Relaxed structures from a DFT study of an adlayer of atomic O on Al-terminated γ-TiAl(110)

They can include metastable forms and reference structures, such as a clean host or a free molecule. Learned potentials proposed many of the starting structures, and made any amorphous part.

A slab (Al48O24Ti36), relaxed in rev-vdW-DF2 with the first 48 atoms held:
108
Lattice="12.1905 0 0 -4.0635 11.2331 0 0 0 25" pbc="T T F"
Al 0 1.404 6
Al 4.064 1.404 6
Al 8.127 1.404 6
Al 0 4.212 6
Al 4.064 4.212 6
Al 8.127 4.212 6
Al 0 7.021 6
Al 4.064 7.021 6
Al 8.127 7.021 6
Al 0 9.829 6
Al 4.064 9.829 6
Al 8.127 9.829 6
Ti 2.032 0 7.404
Ti 6.095 0 7.404
Ti 10.159 0 7.404
Ti 2.032 2.808 7.404
Ti 6.095 2.808 7.404
Ti 10.159 2.808 7.404
Ti -2.032 5.617 7.404
Ti 2.032 5.617 7.404
Ti 6.095 5.617 7.404
Ti -2.032 8.425 7.404
Ti 2.032 8.425 7.404
Ti 6.095 8.425 7.404
Al 0 1.404 8.808
Al 4.064 1.404 8.808
Al 8.127 1.404 8.808
Al 0 4.212 8.808
Al 4.064 4.212 8.808
Al 8.127 4.212 8.808
Al 0 7.021 8.808
Al 4.064 7.021 8.808
Al 8.127 7.021 8.808
Al 0 9.829 8.808
Al 4.064 9.829 8.808
Al 8.127 9.829 8.808
Ti 2.032 0 10.212
Ti 6.095 0 10.212
Ti 10.159 0 10.212
Ti 2.032 2.808 10.212
Ti 6.095 2.808 10.212
Ti 10.159 2.808 10.212
Ti -2.032 5.617 10.212
Ti 2.032 5.617 10.212
Ti 6.095 5.617 10.212
Ti -2.032 8.425 10.212
Ti 2.032 8.425 10.212
Ti 6.095 8.425 10.212
Al 4.065 1.309 11.468
Al 4.062 4.333 11.471
Al 8.122 6.912 11.491
Al 8.125 9.938 11.489
Al 0.054 6.963 11.647
Al 8.233 1.356 11.709
Al 0.011 1.506 11.719
Al 8.121 4.112 11.709
Al -0.115 4.232 11.7
Al 4.083 7.114 11.714
Al -0.013 9.747 11.666
Al 3.965 9.866 11.749
Ti 2.051 0.011 12.844
Ti 6.083 5.62 12.875
Ti 2.51 2.788 13.004
Ti 5.65 2.875 12.982
Ti -2.428 8.447 12.955
Ti 6.511 8.41 13.002
Ti 5.711 0.075 13.171
Ti 9.767 5.657 13.224
Ti 1.959 8.374 13.155
Ti 6.566 11.181 13.303
Ti 2.621 5.532 13.387
O 0.946 6.608 13.406
O 9.03 1.142 13.485
O -0.832 4.455 13.508
O 3.117 9.97 13.626
Ti 10.2 2.797 13.778
O 6.524 1.614 14.142
O -1.544 7.195 14.119
O 5.655 9.677 14.161
O 1.696 4.002 14.25
Al 7.879 4.213 14.542
Al -0.218 9.807 14.5
O -1.999 9.868 14.545
O 2.114 1.339 14.581
Al 0.338 1.416 14.588
O 6.111 4.265 14.61
O 6.188 6.954 14.552
Al 4.415 7.09 14.825
O 4.622 0.033 15.009
Al 8.022 1.355 15.029
O 8.694 5.662 15.048
Al 0.011 6.976 14.958
Al 0.162 4.271 15.07
O 3.666 5.538 15.122
Al 7.881 7.195 15.136
O 0.785 8.526 15.06
O 7.688 11.173 15.086
Al 3.814 1.56 15.153
Al 4.451 3.988 15.232
Al 8.505 9.641 15.151
Al 4.153 9.828 15.186
O -0.581 2.705 15.317
O 8.786 2.915 15.269
O 3.859 8.296 15.858
O 0.067 5.661 16.024
O 8.148 0.046 16.066
O 8.214 8.407 16.304
O 4.13 2.742 16.364

A slab (Al48O24Ti36), relaxed in rev-vdW-DF2 with the first 48 atoms held:
108
Lattice="12.1905 0 0 -4.0635 11.2331 0 0 0 25" pbc="T T F"
Al 0 1.404 6
Al 4.064 1.404 6
Al 8.127 1.404 6
Al 0 4.212 6
Al 4.064 4.212 6
Al 8.127 4.212 6
Al 0 7.021 6
Al 4.064 7.021 6
Al 8.127 7.021 6
Al 0 9.829 6
Al 4.064 9.829 6
Al 8.127 9.829 6
Ti 2.032 0 7.404
Ti 6.095 0 7.404
Ti 10.159 0 7.404
Ti 2.032 2.808 7.404
Ti 6.095 2.808 7.404
Ti 10.159 2.808 7.404
Ti -2.032 5.617 7.404
Ti 2.032 5.617 7.404
Ti 6.095 5.617 7.404
Ti -2.032 8.425 7.404
Ti 2.032 8.425 7.404
Ti 6.095 8.425 7.404
Al 0 1.404 8.808
Al 4.064 1.404 8.808
Al 8.127 1.404 8.808
Al 0 4.212 8.808
Al 4.064 4.212 8.808
Al 8.127 4.212 8.808
Al 0 7.021 8.808
Al 4.064 7.021 8.808
Al 8.127 7.021 8.808
Al 0 9.829 8.808
Al 4.064 9.829 8.808
Al 8.127 9.829 8.808
Ti 2.032 0 10.212
Ti 6.095 0 10.212
Ti 10.159 0 10.212
Ti 2.032 2.808 10.212
Ti 6.095 2.808 10.212
Ti 10.159 2.808 10.212
Ti -2.032 5.617 10.212
Ti 2.032 5.617 10.212
Ti 6.095 5.617 10.212
Ti -2.032 8.425 10.212
Ti 2.032 8.425 10.212
Ti 6.095 8.425 10.212
Al 4.052 1.32 11.467
Al 4.064 4.317 11.492
Al 8.129 6.927 11.502
Al 8.125 9.934 11.516
Al 8.187 1.339 11.623
Al 0 1.473 11.62
Al -0.013 9.722 11.633
Al 8.111 4.144 11.667
Al 0.057 6.96 11.659
Al 4.093 7.091 11.722
Al 3.991 9.82 11.721
Al -0.095 4.24 11.75
Ti 5.744 2.818 12.919
Ti 6.086 5.622 12.894
Ti -1.939 11.199 12.88
Ti 5.818 0.007 12.982
Ti 2.466 2.809 13.026
Ti 6.526 8.38 13.04
Ti -2.378 8.469 12.982
Ti 10.073 2.755 13.11
Ti 9.826 5.668 13.177
Ti 1.98 8.375 13.158
O 9.1 0.928 13.363
Ti 2.646 5.521 13.448
O 0.983 6.631 13.406
O -0.42 1.666 13.495
Ti 6.706 11.079 13.505
O -0.904 4.319 13.631
O 3.183 9.913 13.615
O 6.56 1.477 14.076
O -1.49 7.191 14.099
O 1.636 4.039 14.212
O 5.728 9.622 14.279
O 2.118 1.341 14.501
Al 7.969 4.16 14.481
O 6.193 4.18 14.552
O 6.237 6.909 14.609
O -1.886 9.825 14.581
Al -0.078 10.018 14.633
Al 8.129 1.292 14.9
Al 4.471 7.028 14.923
Al 3.911 1.306 15.024
O 8.932 2.836 15.006
O 8.751 5.614 14.999
Al 0.055 7.036 14.953
O 0.844 8.603 15.027
Al 0.421 1.474 15.115
Al 4.52 3.866 15.154
Al 0.134 4.237 15.238
O 3.758 5.444 15.15
Al 7.943 7.141 15.153
Al 4.177 9.783 15.213
O 7.855 11.097 15.247
Al 8.671 9.568 15.28
O 3.869 8.257 15.901
O 8.18 0.042 16.023
O 0.128 5.747 16.025
O -0.037 2.764 16.084
O 4.28 2.53 16.191
O 8.339 8.291 16.364

A slab (Al48O26Ti36), relaxed in rev-vdW-DF2 with the first 48 atoms held:
110
Lattice="12.1905 0 0 -4.0635 11.2331 0 0 0 25" pbc="T T F"
Al 0 1.404 6
Al 4.064 1.404 6
Al 8.127 1.404 6
Al 0 4.212 6
Al 4.064 4.212 6
Al 8.127 4.212 6
Al 0 7.021 6
Al 4.064 7.021 6
Al 8.127 7.021 6
Al 0 9.829 6
Al 4.064 9.829 6
Al 8.127 9.829 6
Ti 2.032 0 7.404
Ti 6.095 0 7.404
Ti 10.159 0 7.404
Ti 2.032 2.808 7.404
Ti 6.095 2.808 7.404
Ti 10.159 2.808 7.404
Ti -2.032 5.617 7.404
Ti 2.032 5.617 7.404
Ti 6.095 5.617 7.404
Ti -2.032 8.425 7.404
Ti 2.032 8.425 7.404
Ti 6.095 8.425 7.404
Al 0 1.404 8.808
Al 4.064 1.404 8.808
Al 8.127 1.404 8.808
Al 0 4.212 8.808
Al 4.064 4.212 8.808
Al 8.127 4.212 8.808
Al 0 7.021 8.808
Al 4.064 7.021 8.808
Al 8.127 7.021 8.808
Al 0 9.829 8.808
Al 4.064 9.829 8.808
Al 8.127 9.829 8.808
Ti 2.032 0 10.212
Ti 6.095 0 10.212
Ti 10.159 0 10.212
Ti 2.032 2.808 10.212
Ti 6.095 2.808 10.212
Ti 10.159 2.808 10.212
Ti -2.032 5.617 10.212
Ti 2.032 5.617 10.212
Ti 6.095 5.617 10.212
Ti -2.032 8.425 10.212
Ti 2.032 8.425 10.212
Ti 6.095 8.425 10.212
Al 4.07 1.395 11.448
Al 4.053 4.29 11.521
Al 8.14 6.953 11.487
Al 8.15 9.95 11.525
Al 8.165 1.344 11.617
Al 0.017 1.472 11.629
Al 8.107 4.148 11.643
Al 0.031 9.666 11.593
Al -0.099 4.251 11.728
Al 0.095 6.962 11.701
Al 4.053 7.119 11.714
Al 3.936 9.839 11.705
Ti 6.101 5.652 12.831
Ti 5.84 2.788 12.86
Ti 2.332 2.777 12.986
Ti 6.517 8.4 12.985
Ti -2.348 8.514 12.998
Ti 10.02 2.781 13.089
Ti -1.528 11.174 13.122
Ti 9.753 5.678 13.198
Ti 1.536 11.211 13.194
Ti 2.423 5.584 13.28
O 9.023 0.968 13.388
Ti 6.614 11.122 13.404
O -0.483 1.686 13.457
O 0.854 6.815 13.509
O 3.17 10.074 13.515
O -0.998 4.343 13.653
Ti 1.995 8.445 13.781
O 6.49 1.485 14.117
O 1.538 4.075 14.15
O -1.649 7.189 14.18
O 5.708 9.609 14.252
O 4.187 0.048 14.536
O 6.099 4.195 14.462
Al 7.886 4.155 14.494
O 2.009 1.392 14.575
O 6.117 6.944 14.578
Al 4.337 7.018 14.583
O -2.032 9.768 14.664
Al 8.061 1.324 14.934
Al 4.368 3.931 14.944
O 3.609 5.504 15.017
O 8.624 5.627 15.003
Al 0.289 1.459 15.093
O 8.851 2.861 15.071
Al -0.137 7.025 15.052
Al 7.811 7.144 15.146
Al 4.172 9.864 15.076
Al 0.062 4.225 15.232
O 7.676 11.114 15.204
O 3.427 8.305 15.328
Al 8.482 9.588 15.261
O 0.573 8.612 15.351
Al -0.498 9.962 15.633
Al 3.406 1.236 15.802
O 8.124 0.024 16.022
O 4.109 2.744 16.122
O -0.118 2.755 16.076
O 0.017 5.705 16.067
O 8.147 8.313 16.35
O -0.922 11.106 16.847

A slab (Al48O26Ti36), relaxed in rev-vdW-DF2 with the first 48 atoms held:
110
Lattice="12.1905 0 0 -4.0635 11.2331 0 0 0 25" pbc="T T F"
Al 0 1.404 6
Al 4.064 1.404 6
Al 8.127 1.404 6
Al 0 4.212 6
Al 4.064 4.212 6
Al 8.127 4.212 6
Al 0 7.021 6
Al 4.064 7.021 6
Al 8.127 7.021 6
Al 0 9.829 6
Al 4.064 9.829 6
Al 8.127 9.829 6
Ti 2.032 0 7.404
Ti 6.095 0 7.404
Ti 10.159 0 7.404
Ti 2.032 2.808 7.404
Ti 6.095 2.808 7.404
Ti 10.159 2.808 7.404
Ti -2.032 5.617 7.404
Ti 2.032 5.617 7.404
Ti 6.095 5.617 7.404
Ti -2.032 8.425 7.404
Ti 2.032 8.425 7.404
Ti 6.095 8.425 7.404
Al 0 1.404 8.808
Al 4.064 1.404 8.808
Al 8.127 1.404 8.808
Al 0 4.212 8.808
Al 4.064 4.212 8.808
Al 8.127 4.212 8.808
Al 0 7.021 8.808
Al 4.064 7.021 8.808
Al 8.127 7.021 8.808
Al 0 9.829 8.808
Al 4.064 9.829 8.808
Al 8.127 9.829 8.808
Ti 2.032 0 10.212
Ti 6.095 0 10.212
Ti 10.159 0 10.212
Ti 2.032 2.808 10.212
Ti 6.095 2.808 10.212
Ti 10.159 2.808 10.212
Ti -2.032 5.617 10.212
Ti 2.032 5.617 10.212
Ti 6.095 5.617 10.212
Ti -2.032 8.425 10.212
Ti 2.032 8.425 10.212
Ti 6.095 8.425 10.212
Al 4.081 1.375 11.506
Al 4.049 4.285 11.53
Al -0.021 7.009 11.518
Al 4.089 9.809 11.459
Al 8.137 1.333 11.613
Al -0.006 1.448 11.64
Al 8.134 6.998 11.558
Al 0.024 9.75 11.617
Al 8.132 9.9 11.577
Al 8.108 4.194 11.652
Al 4.077 7.09 11.677
Al -0.079 4.26 11.763
Ti 5.869 2.817 12.866
Ti 6.041 5.65 12.881
Ti 2.324 2.815 13.002
Ti 6.299 8.4 12.985
Ti -2.191 8.511 13.001
Ti 2.063 8.463 12.964
Ti 9.985 2.786 13.06
Ti 9.894 5.716 13.179
Ti -1.549 11.189 13.198
O 8.899 0.999 13.354
O 11.598 1.633 13.429
Ti 6.435 11.087 13.38
Ti 5.415 0.016 13.53
Ti 2.598 5.62 13.468
O -0.929 4.296 13.595
O 1.413 7.043 14.026
O -1.257 7.17 13.992
O 5.38 9.662 14.148
O 2.629 9.906 14.082
O 6.429 1.517 14.194
O 1.591 4.141 14.181
O 1.876 1.444 14.527
O 6.178 4.198 14.522
Al 7.965 4.201 14.465
O 6.202 6.92 14.585
O -2.155 9.796 14.647
O 4.007 0.046 14.786
Al 8.043 1.349 14.955
O 8.888 2.872 15.03
Al 4.461 3.877 14.996
O 8.778 5.655 14.957
Al 0.154 1.437 15.073
O 3.788 5.506 15.076
Al 4.512 7.086 15.088
Al 7.909 7.145 15.054
Al 0.066 4.247 15.225
Al 8.357 9.623 15.204
O 7.493 11.108 15.179
Al 0.058 7.17 15.282
Al 3.981 9.811 15.348
Al 3.136 1.327 15.891
Al -0.844 10.009 15.943
O -0.156 2.765 16.04
O 8.146 0.107 16.084
O -0.029 5.688 16.079
O 3.936 8.28 16.104
O 0.115 8.651 16.11
O 4.012 2.751 16.172
O 8.152 8.313 16.274
O 2.574 0.056 16.913

A slab (Al48O26Ti36), relaxed in rev-vdW-DF2 with the first 48 atoms held:
110
Lattice="12.1905 0 0 -4.0635 11.2331 0 0 0 25" pbc="T T F"
Al 0 1.404 6
Al 4.064 1.404 6
Al 8.127 1.404 6
Al 0 4.212 6
Al 4.064 4.212 6
Al 8.127 4.212 6
Al 0 7.021 6
Al 4.064 7.021 6
Al 8.127 7.021 6
Al 0 9.829 6
Al 4.064 9.829 6
Al 8.127 9.829 6
Ti 2.032 0 7.404
Ti 6.095 0 7.404
Ti 10.159 0 7.404
Ti 2.032 2.808 7.404
Ti 6.095 2.808 7.404
Ti 10.159 2.808 7.404
Ti -2.032 5.617 7.404
Ti 2.032 5.617 7.404
Ti 6.095 5.617 7.404
Ti -2.032 8.425 7.404
Ti 2.032 8.425 7.404
Ti 6.095 8.425 7.404
Al 0 1.404 8.808
Al 4.064 1.404 8.808
Al 8.127 1.404 8.808
Al 0 4.212 8.808
Al 4.064 4.212 8.808
Al 8.127 4.212 8.808
Al 0 7.021 8.808
Al 4.064 7.021 8.808
Al 8.127 7.021 8.808
Al 0 9.829 8.808
Al 4.064 9.829 8.808
Al 8.127 9.829 8.808
Ti 2.032 0 10.212
Ti 6.095 0 10.212
Ti 10.159 0 10.212
Ti 2.032 2.808 10.212
Ti 6.095 2.808 10.212
Ti 10.159 2.808 10.212
Ti -2.032 5.617 10.212
Ti 2.032 5.617 10.212
Ti 6.095 5.617 10.212
Ti -2.032 8.425 10.212
Ti 2.032 8.425 10.212
Ti 6.095 8.425 10.212
Al 4.081 1.376 11.506
Al 4.048 4.286 11.531
Al -0.022 7.009 11.518
Al 4.089 9.81 11.459
Al 8.136 1.334 11.612
Al -0.006 1.448 11.64
Al 8.134 6.998 11.557
Al 0.024 9.751 11.616
Al 8.132 9.899 11.577
Al 8.108 4.194 11.652
Al 4.077 7.09 11.677
Al -0.08 4.259 11.763
Ti 5.872 2.817 12.865
Ti 6.041 5.651 12.882
Ti 2.323 2.816 13
Ti 6.3 8.399 12.986
Ti -2.189 8.51 12.998
Ti 2.062 8.465 12.963
Ti 9.986 2.787 13.06
Ti 9.895 5.715 13.177
Ti -1.546 11.19 13.198
O 8.899 0.999 13.353
O -0.592 1.634 13.428
Ti 6.435 11.089 13.38
Ti 5.416 0.017 13.531
Ti 2.6 5.622 13.473
O -0.927 4.297 13.594
O 1.417 7.045 14.028
O -1.253 7.171 13.988
O 5.381 9.662 14.148
O 2.629 9.905 14.082
O 6.429 1.518 14.194
O 1.594 4.143 14.182
O 1.878 1.445 14.525
O 6.181 4.199 14.522
Al 7.967 4.202 14.463
O 6.205 6.919 14.589
O -2.155 9.797 14.643
O 4.007 0.046 14.786
Al 8.043 1.349 14.955
O 8.889 2.872 15.029
Al 4.464 3.876 14.996
O 8.783 5.655 14.957
Al 0.155 1.436 15.072
O 3.791 5.506 15.081
Al 4.518 7.083 15.099
Al 7.913 7.144 15.056
Al 0.067 4.247 15.223
Al 8.356 9.622 15.195
O 7.493 11.108 15.177
Al 0.058 7.171 15.282
Al 3.981 9.812 15.347
Al 3.137 1.328 15.891
Al -0.848 10.009 15.943
O -0.152 2.765 16.039
O 8.145 0.108 16.084
O -0.03 5.689 16.078
O 3.937 8.282 16.107
O 0.113 8.652 16.112
O 4.015 2.75 16.171
O 8.157 8.315 16.272
O 2.571 0.057 16.912
